Relaxed structures: R-3 BaSnF6(10-10) on P21 HfZrO4(001) [ferroelectric hafnia (100)]

1 cell of BaSnF6(10-10) on 2 of HfZrO4(001), with [1-210] along [110]; the film is strained by −2.2% and −2.6% in the plane and +1.9% along its normal. The learned potential PET-MAD placed the film on the substrate, for up to three pairs of terminations. DFT then relaxed up to 6 Å on each side of the interface, with the rest of the substrate held and the rest of the film rigid, and the same atoms of each slab alone.

The strained slab of R-3 BaSnF6(10-10) alone (9 Ba, 54 F and 9 Sn atoms), relaxed in r2SCAN+rVV10:
72
Lattice="5.0394 5.0603 0 -5.0394 5.0603 0 0 0 33.6" pbc="T T F"
F 2.259 2.931 6.7
F 0.09 7.087 7.038
F -1.731 5.382 7.772
Sn -1.554 7.315 8.077
Ba 0.865 4.737 8.276
F 3.644 4.193 8.526
F -3.683 3.723 8.906
F -0.882 2.931 9.12
F 1.824 2.28 9.206
F -0.477 6.803 9.673
F 2.364 6.243 9.863
Sn -2.476 3.105 10.292
Ba 0.063 0.536 10.367
F -2.224 5.006 10.73
F 0.566 4.464 10.99
F 3.303 3.83 11.346
F 1.008 8.256 11.512
F -1.31 2.512 11.767
F 1.531 2.009 12.121
Sn 1.713 3.929 12.504
Ba -0.79 6.483 12.46
F 1.903 5.855 12.851
F 4.743 5.325 13.146
F -2.564 4.697 13.499
F 0.11 4.025 13.641
F 2.878 3.4 13.994
F 0.709 7.914 14.267
Ba -1.648 2.254 14.649
Sn -4.167 4.783 14.646
F 1.039 1.652 15.027
F -1.136 6.168 15.299
F 1.635 5.541 15.652
F 4.31 4.868 15.794
F -3.001 4.243 16.147
F -0.131 3.697 16.42
Ba 2.551 3.098 16.802
Sn 0.032 5.626 16.8
F 0.199 7.555 17.18
F 3.063 7.011 17.453
F 0.795 1.324 17.806
F -1.57 5.712 17.948
F 1.198 5.087 18.301
F 4.069 4.54 18.574
Sn -0.808 1.409 18.953
Ba -3.328 3.941 18.956
F -0.641 3.338 19.334
F 2.223 2.794 19.607
F -0.044 7.227 19.959
F 2.63 6.555 20.102
F 0.358 0.87 20.454
F -1.81 5.384 20.728
Sn -1.648 7.313 21.096
Ba 0.861 4.761 21.154
F 3.573 4.175 21.492
F -3.661 3.681 21.844
F -0.94 2.988 22.101
F 1.806 2.342 22.261
F -0.495 6.781 22.608
F 2.289 6.238 22.882
Ba 0.001 0.591 23.255
Sn -2.498 3.081 23.325
F -2.294 5.007 23.741
F 0.544 4.431 23.953
F 3.276 3.905 24.422
F 0.947 8.329 24.496
F -1.292 2.459 24.713
F 1.46 1.984 25.108
Ba -0.798 6.507 25.334
Sn 1.616 3.927 25.562
F 1.786 5.868 25.851
F -0.032 4.168 26.6
F 2.844 3.245 26.938

The interface (9 Ba, 54 F, 16 Hf, 64 O, 9 Sn and 16 Zr atoms), relaxed in r2SCAN+rVV10:
168
Lattice="5.0394 5.0603 0 -5.0394 5.0603 0 0 0 56" pbc="T T F"
O 0.007 1.216 7.363
O 0.007 6.276 7.363
O -2.554 3.902 7.553
O 2.485 3.902 7.553
Hf 1.207 2.496 8.292
Hf 1.207 7.556 8.292
Hf -1.23 5.092 8.474
Hf 3.81 5.092 8.474
O -2.33 6.633 9.159
O 2.71 6.633 9.159
O 0.101 3.769 9.4
O 0.101 8.83 9.4
O 0.096 1.246 9.946
O 0.096 6.306 9.946
O -2.263 4.206 10.287
O 2.776 4.206 10.287
Zr -1.208 2.51 10.903
Zr -1.208 7.57 10.903
Zr -3.85 5.065 11.194
Zr 1.189 5.065 11.194
O -2.867 6.83 11.784
O 2.172 6.829 11.784
O -0.178 3.786 12.217
O -0.178 8.846 12.217
O -0.197 1.26 12.522
O -0.196 6.321 12.522
O -2.868 4.335 13
O 2.172 4.335 13
Hf 1.163 2.516 13.522
Hf 1.163 7.576 13.522
Hf -1.169 5.046 13.858
Hf 3.87 5.046 13.858
O -2.179 6.865 14.38
O 2.861 6.865 14.38
O 0.201 3.782 14.905
O 0.201 8.843 14.905
O 0.192 1.254 15.075
O 0.192 6.314 15.075
O -2.145 4.362 15.618
O 2.894 4.362 15.618
Zr -1.181 2.51 16.148
Zr -1.181 7.57 16.148
Zr -3.864 5.04 16.478
Zr 1.175 5.04 16.478
O -2.9 6.892 17.009
O 2.14 6.892 17.009
O -0.198 3.784 17.552
O -0.198 8.844 17.552
O -0.207 1.252 17.721
O -0.206 6.313 17.721
O -2.866 4.335 18.247
O 2.173 4.335 18.247
Hf 1.164 2.516 18.769
Hf 1.164 7.576 18.769
Hf -1.168 5.046 19.104
Hf 3.871 5.046 19.104
O -2.177 6.865 19.626
O 2.862 6.865 19.626
O 0.202 3.782 20.152
O 0.202 8.843 20.152
O 0.193 1.254 20.322
O 0.193 6.314 20.322
O -2.144 4.362 20.864
O 2.895 4.362 20.864
Zr -1.18 2.51 21.395
Zr -1.18 7.57 21.395
Zr -3.863 5.04 21.725
Zr 1.176 5.04 21.725
O -2.899 6.892 22.256
O 2.141 6.892 22.256
O -0.189 3.786 22.772
O -0.185 8.844 22.763
O -0.215 1.243 22.97
O -0.192 6.314 23.02
O -2.858 4.334 23.506
O 2.189 4.32 23.506
Hf 1.171 2.523 24
Hf 1.169 7.596 24.052
Hf 3.857 5.058 24.338
Hf -1.187 5.07 24.385
O 2.828 6.808 24.906
O -2.184 6.881 24.912
O 0.2 3.808 25.332
O 0.12 8.856 25.336
O 0.221 1.272 25.536
O 0.161 6.309 25.706
O -2.202 4.296 26.133
O 2.872 4.335 26.292
Zr -1.094 2.555 26.651
Zr -1.219 7.604 26.732
Zr -3.873 5.14 26.928
Zr 1.164 5.056 27.025
O -2.723 6.636 27.606
O 2.226 6.946 27.551
O -0.075 3.765 27.889
F -0.345 1.114 28.035
O 0.248 8.662 27.98
F -0.303 6.348 28.293
F 1.6 5.286 29.244
Sn 1.346 7.454 29.259
F -3.455 4.294 30.024
Ba -0.886 4.683 30.184
F -1.949 2.235 30.307
F 3.551 3.706 30.493
F 0.833 2.884 30.885
F 0.388 6.979 30.917
F -2.389 6.268 31.674
Ba -0.107 0.557 31.762
Sn 2.451 3.139 31.999
F 2.197 5.072 32.334
F -0.475 4.578 32.749
F -3.274 3.919 32.952
F -0.949 8.328 33.099
F 1.321 2.598 33.508
F -1.53 2.103 33.662
Ba 0.81 6.553 34.134
Sn -1.723 4.002 34.167
F -1.891 5.923 34.538
F 0.288 0.314 34.797
F 2.556 4.747 35.15
F -0.118 4.074 35.292
F -2.886 3.45 35.645
F -0.717 7.963 35.918
Ba 1.64 2.304 36.3
Sn 4.159 4.832 36.297
F -1.047 1.701 36.678
F 1.128 6.218 36.95
F -1.643 5.59 37.303
F -4.318 4.918 37.446
F 2.993 4.293 37.798
F 0.123 3.746 38.072
Ba -2.559 3.147 38.453
Sn -0.04 5.676 38.451
F -0.207 7.605 38.831
F 1.968 2.001 39.104
F -0.803 1.373 39.457
F 1.561 5.761 39.599
F -1.206 5.136 39.952
F -4.077 4.59 40.225
Sn 0.8 1.459 40.604
Ba 3.32 3.991 40.607
F 0.633 3.388 40.985
F -2.231 2.844 41.257
F 0.036 7.277 41.611
F -2.638 6.605 41.753
F -0.366 0.919 42.105
F 1.802 5.433 42.379
Sn 1.64 7.362 42.747
Ba -0.869 4.81 42.805
F -3.581 4.225 43.143
F 3.653 3.731 43.495
F 0.932 3.038 43.752
F -1.814 2.392 43.912
F 0.487 6.83 44.259
F -2.297 6.288 44.533
Ba -0.009 0.64 44.906
Sn 2.49 3.131 44.976
F 2.286 5.056 45.392
F -0.552 4.481 45.604
F -3.284 3.954 46.073
F -0.955 8.379 46.147
F 1.284 2.509 46.364
F -1.468 2.034 46.759
Ba 0.79 6.557 46.985
Sn -1.624 3.977 47.213
F -1.794 5.918 47.502
F 0.024 4.217 48.251
F -2.852 3.295 48.589
